V2Ag2C (R-3m)

V2Ag2C was built from V2Pd2C (R-3m; itself a constructed crystal) by replacing Pd by Ag.

r2SCAN: meta-GGA DFT (our DFT code), gave the structure
HSE06: hybrid DFT (our DFT code), relaxed for itself

Computing times, on virtual CPUs of a shared AMD EPYC server
Method | k-points | One run
r2SCAN (our DFT code) | 14×14×14 | 1.8 min on 1 CPU
rMS-RPBEl (VASP) | 14×14×14 | not given
r2SCAN+D3(BJ)-ATM (our DFT code) | 14×14×14 | 40 s on 1 CPU
HSE06 (our DFT code) | 11×11×11 | 37 s on 8 CPUs
One run is the wall time to compute the 5-atom cell from scratch, at fixed geometry with those k-points, plus any analysis of its bands, orbitals and charges, which differs between methods.

The formation energy's elemental references include diamond-cubic C. The plasma energy is the unscreened one, from the bands' slopes on the Fermi surface, which was sampled on a fine grid of its own, and not on the k-mesh. It is not the plasmon's energy, which is shifted by transitions between bands. Among metals that have been measured, Drude fits to optical data mostly come within 10% of such values for simple and noble metals. They are up to about 40% lower for transition metals and their compounds, and lower still for strongly correlated ones. The mean over directions is a root mean square. The resistivity is only the part that phonons cause in a perfect, ordered crystal, by the Boltzmann equation with harmonic phonons and no thermal expansion. In tests, half of 74 compounds measured 1.1 to 2 times r2SCAN's value, or 1.2 to 2.1 times PBEsol's, in part from their defects. A quarter measured more, carbides often several times as much, and a few about a third less than was computed. The mean over directions is the inverse of the mean conductivity, and is near a polycrystal's value. HSE06 tends to make a metal's bands too wide and its moments too large, so a GGA is often nearer to measurement.

The crystal is trigonal (R-3m). Its primitive cell in POSCAR format:
V2Ag2C
1.0
2.9142 0 0
-1.4571 -2.5238 0
0 1.6825 -9.1856
C V Ag
1 2 2
Direct
0 0 0
0.6277 0.2554 0.8832
0.3723 0.7446 0.1168
0.8767 0.7534 0.6302
0.1233 0.2466 0.3698

Formation energy (eV/atom): r2SCAN gives −0.219, HSE06 gives −0.224
Volume per atom (Å³): r2SCAN gives 13.51, HSE06 gives 13.68
Resistivity from phonons at 300 K (mean over directions), in μΩ cm: r2SCAN gives 40.9
Drude plasma energy (mean over directions), in eV: r2SCAN gives 3.93

It has no band gap in r2SCAN, and the states at the Fermi level are mainly V d. It has none in HSE06 either. PBEsol in our DFT code disagrees on the resistivity from phonons at 300 K (mean over directions), giving 29.9 μΩ cm.

At 0 K, r2SCAN finds no imaginary vibration in a supercell of 625 atoms.